Relaxed surfaces of Ce4Ni3N7 (Immm)

Miller indices refer to the conventional cell with roughly a = 3.8 Å, b = 3.4 Å, c = 27.4 Å. A slab's termination, or an adsorbate's site, needn't be the most stable one. Unless it was free, the lattice is the bulk crystal's, which may come from another functional.

A (001) slab (4 Ce, 7 N and 3 Ni atoms), relaxed in RPBE:
14
Lattice="3.4008 0 0 0 3.8427 0 0 0 27.3287" pbc="T T F"
N 0 0 7.819
Ce 1.7 1.921 8.071
N 0 1.921 9.723
Ni 0 0 9.804
N 0 0 11.736
Ce 1.7 1.921 11.786
Ni 0 0 13.664
N 0 1.921 13.664
Ce 1.7 1.921 15.543
N 0 0 15.592
Ni 0 0 17.525
N 0 1.921 17.606
Ce 1.7 1.921 19.258
N 0 0 19.51

A (001) slab with H added as an adsorbate (8 Ce, 1 H, 14 N and 6 Ni atoms), relaxed in RPBE with the first 20 atoms held:
29
Lattice="3.4008 3.8427 0 -3.4008 3.8427 0 0 0 27.3287" pbc="T T F"
N 0 0 6.569
N 0 3.843 6.569
Ce -1.7 1.921 6.821
Ce 1.7 1.921 6.821
N 0 1.921 8.473
N 0 5.764 8.473
Ni 0 0 8.554
Ni 0 3.843 8.554
N 0 0 10.486
Ce -1.7 1.921 10.536
Ce 1.7 1.921 10.536
N 0 3.843 10.486
Ni 0 0 12.414
N 0 1.921 12.414
Ni 0 3.843 12.414
N 0 5.764 12.414
N 0 0 14.342
Ce -1.7 1.921 14.293
Ce 1.7 1.921 14.293
N 0 3.843 14.342
Ni -3.387 3.843 16.174
Ni 0.006 3.843 16.332
N 0.044 1.879 16.495
N 0.044 5.806 16.495
Ce -1.674 1.939 18.114
Ce -1.673 5.747 18.114
N -0.072 3.844 18.293
N 3.385 3.841 18.883
H -3.394 3.842 19.928

A (001) slab (8 Ce, 14 N and 6 Ni atoms), relaxed in RPBE with the first 20 atoms held:
28
Lattice="3.4008 3.8427 0 -3.4008 3.8427 0 0 0 27.3287" pbc="T T F"
N 0 0 6.569
N 0 3.843 6.569
Ce -1.7 1.921 6.821
Ce 1.7 1.921 6.821
N 0 1.921 8.473
N 0 5.764 8.473
Ni 0 0 8.554
Ni 0 3.843 8.554
N 0 0 10.486
Ce -1.7 1.921 10.536
Ce 1.7 1.921 10.536
N 0 3.843 10.486
Ni 0 0 12.414
N 0 1.921 12.414
Ni 0 3.843 12.414
N 0 5.764 12.414
N 0 0 14.342
Ce -1.7 1.921 14.293
Ce 1.7 1.921 14.293
N 0 3.843 14.342
Ni 0 0 16.276
Ni 0 3.843 16.276
N 0 1.922 16.358
N 0 5.764 16.357
Ce -1.7 5.762 18.009
Ce 1.7 5.762 18.009
N 0 0.001 18.26
N 0 3.843 18.261
